Relaxed structures: I4/mmm Sr4P2O(001) on P42/mnm NiF2(100)

2 cells of Sr4P2O(001) on 3 of NiF2(100), with [010] along [010]; the film is strained by −3.7% and −4.4% in the plane and +2.2% along its normal. The learned potential PET-MAD placed the film on the substrate, for up to three pairs of terminations. DFT then relaxed up to 6 Å on each side of the interface, with the rest of the substrate held and the rest of the film rigid, and the same atoms of each slab alone.

The interface (48 F, 24 Ni, 6 O, 12 P and 24 Sr atoms), relaxed in r2SCAN+rVV10:
114
Lattice="0 4.6184 0 -9.1733 0 0 0 0 56" pbc="T T F"
F -6.116 1.661 6.981
F -3.059 1.661 6.981
F -0.001 1.661 6.981
Ni -7.645 2.248 7.957
Ni -4.587 2.248 7.957
Ni -1.53 2.248 7.957
F -6.116 3.317 8.808
F -3.059 3.317 8.808
F -0.001 3.317 8.808
F -7.646 0.944 9.398
F -4.588 0.944 9.398
F -1.53 0.944 9.398
Ni -6.117 0.002 10.279
Ni -3.059 0.002 10.279
Ni -0.001 0.002 10.279
F -7.645 3.695 11.164
F -4.587 3.695 11.164
F -1.53 3.695 11.164
F -6.115 1.394 11.673
F -3.058 1.394 11.673
F 0 1.394 11.673
Ni -7.644 2.309 12.566
Ni -4.587 2.309 12.566
Ni -1.529 2.309 12.566
F -6.115 3.22 13.477
F -3.058 3.22 13.477
F 0 3.22 13.477
F -7.644 0.911 13.965
F -4.587 0.911 13.965
F -1.529 0.911 13.965
Ni -6.115 0 14.876
Ni -3.058 0 14.876
Ni 0 0 14.876
F -7.644 3.707 15.787
F -4.587 3.707 15.787
F -1.529 3.707 15.787
F -6.115 1.398 16.274
F -3.058 1.398 16.274
F 0 1.398 16.274
Ni -7.644 2.309 17.185
Ni -4.587 2.309 17.185
Ni -1.529 2.309 17.185
F -6.115 3.22 18.096
F -3.058 3.22 18.096
F 0 3.22 18.096
F -7.644 0.911 18.583
F -4.587 0.911 18.583
F -1.529 0.911 18.583
Ni -6.115 0 19.494
Ni -3.058 0 19.494
Ni 0 0 19.494
F -7.651 3.663 20.341
F -4.579 3.663 20.342
F -1.529 3.662 20.378
F -6.113 1.335 20.968
F -3.027 1.349 20.982
F -0.03 1.349 20.981
Ni -7.675 2.335 21.796
Ni -4.552 2.337 21.8
Ni -1.528 2.35 21.897
F -6.115 3.328 22.519
F -9.161 3.367 22.655
F -3.065 3.369 22.659
F -7.656 1.095 23.363
F -4.568 1.097 23.369
F -1.526 1.109 23.517
Ni -6.112 0.03 23.941
Ni -9.119 0.043 24.266
Ni -3.103 0.046 24.281
F -7.516 3.601 24.823
F -4.709 3.603 24.821
F -1.521 3.652 24.898
Sr -6.101 2.969 26.698
Sr -1.498 2.863 27.054
P -8.379 0.709 27.514
P -3.797 0.709 27.5
Sr -6.087 0.707 29.737
Sr -8.359 3.027 29.742
Sr -3.817 3.027 29.729
O -1.502 2.998 29.745
Sr -1.502 0.692 29.877
O -6.087 3.014 30.107
P -8.381 0.704 31.982
P -3.795 0.704 31.982
Sr -6.087 3.013 32.614
Sr -1.501 3.013 32.614
Sr -8.38 0.704 35.047
Sr -3.794 0.704 35.047
P -6.088 3.014 35.681
P -1.501 3.014 35.681
O -8.38 0.704 37.908
Sr -6.087 0.704 37.908
O -3.794 0.704 37.908
Sr -1.5 0.704 37.908
Sr -8.382 3.013 37.906
Sr -3.795 3.013 37.906
P -6.088 3.013 40.133
P -1.501 3.013 40.133
Sr -8.381 0.703 40.766
Sr -3.794 0.703 40.766
Sr -6.087 3.013 43.199
Sr -1.5 3.013 43.199
P -8.381 0.705 43.832
P -3.795 0.705 43.832
Sr -6.096 0.704 46.145
Sr -1.509 0.704 46.145
Sr -8.382 3.017 46.133
Sr -3.795 3.017 46.133
O -6.087 3.011 46.381
O -1.5 3.011 46.381
P -8.386 0.702 48.33
P -3.799 0.702 48.33
Sr -6.087 3.02 48.935
Sr -1.5 3.02 48.935

The strained slab of I4/mmm Sr4P2O(001) alone (6 O, 12 P and 24 Sr atoms), relaxed in r2SCAN+rVV10:
42
Lattice="0 4.6184 0 -9.1733 0 0 0 0 35.84" pbc="T T F"
Sr -6.086 3.031 6.926
Sr -1.499 3.031 6.924
P -8.378 0.722 7.515
P -3.794 0.721 7.515
O -6.086 3.03 9.438
O -1.499 3.03 9.431
Sr -6.086 0.721 9.682
Sr -1.5 0.721 9.677
Sr -8.379 3.032 9.705
Sr -3.792 3.031 9.703
P -8.378 0.722 11.997
P -3.791 0.722 11.997
Sr -6.084 3.03 12.63
Sr -1.497 3.03 12.63
Sr -8.377 0.721 15.063
Sr -3.791 0.721 15.063
P -6.085 3.031 15.696
P -1.498 3.031 15.696
O -8.377 0.721 17.924
Sr -6.084 0.722 17.923
O -3.79 0.721 17.924
Sr -1.497 0.722 17.923
Sr -8.379 3.031 17.922
Sr -3.792 3.031 17.922
P -6.085 3.031 20.149
P -1.498 3.031 20.149
Sr -8.377 0.721 20.781
Sr -3.791 0.721 20.781
Sr -6.084 3.03 23.214
Sr -1.497 3.03 23.214
P -8.378 0.722 23.848
P -3.791 0.722 23.848
Sr -8.378 3.035 26.148
Sr -3.792 3.035 26.148
Sr -6.093 0.721 26.161
Sr -1.506 0.721 26.161
O -6.084 3.029 26.397
O -1.497 3.029 26.397
P -8.382 0.719 28.346
P -3.796 0.719 28.346
Sr -6.084 3.038 28.95
Sr -1.497 3.038 28.95
